Relaxed crystal structures

CsK2Bi (Fm-3m), relaxed in r2SCAN+rVV10:
{"group": "Fm-3m", "cell": {"a": 8.688}, "sites": [["Cs", "4a", 0, 0, 0], ["K", "8c", 0.25, 0.25, 0.25], ["Bi", "4b", 0.5, 0.5, 0.5]]}

Rb3Bi (Fm-3m), relaxed in r2SCAN+rVV10:
{"group": "Fm-3m", "cell": {"a": 8.893}, "sites": [["Rb", "4a", 0, 0, 0], ["Rb", "8c", 0.25, 0.25, 0.25], ["Bi", "4b", 0.5, 0.5, 0.5]]}

CsNa2Bi (Fm-3m), relaxed in r2SCAN+rVV10:
{"group": "Fm-3m", "cell": {"a": 8.132}, "sites": [["Cs", "4a", 0, 0, 0], ["Na", "8c", 0.25, 0.25, 0.25], ["Bi", "4b", 0.5, 0.5, 0.5]]}

CsRb2Bi (Fm-3m), relaxed in r2SCAN+rVV10:
{"group": "Fm-3m", "cell": {"a": 8.951}, "sites": [["Cs", "4a", 0, 0, 0], ["Rb", "8c", 0.25, 0.25, 0.25], ["Bi", "4b", 0.5, 0.5, 0.5]]}

CsK2Bi (P63mc), relaxed in r2SCAN+rVV10:
{"group": "P6_3mc", "cell": {"a": 6.238, "c": 11.459}, "sites": [["Bi", "2b", "1/3", "2/3", 0.25], ["K", "2a", 0, 0, 0.2521], ["Cs", "2b", "1/3", "2/3", 0.5867], ["K", "2b", "1/3", "2/3", 0.9188]]}

CsK2Bi (F-43m), relaxed in r2SCAN+rVV10:
{"group": "F-43m", "cell": {"a": 8.872}, "sites": [["K", "4a", 0, 0, 0], ["Bi", "4b", 0.5, 0.5, 0.5], ["Cs", "4c", 0.25, 0.25, 0.25], ["K", "4d", 0.75, 0.75, 0.75]]}
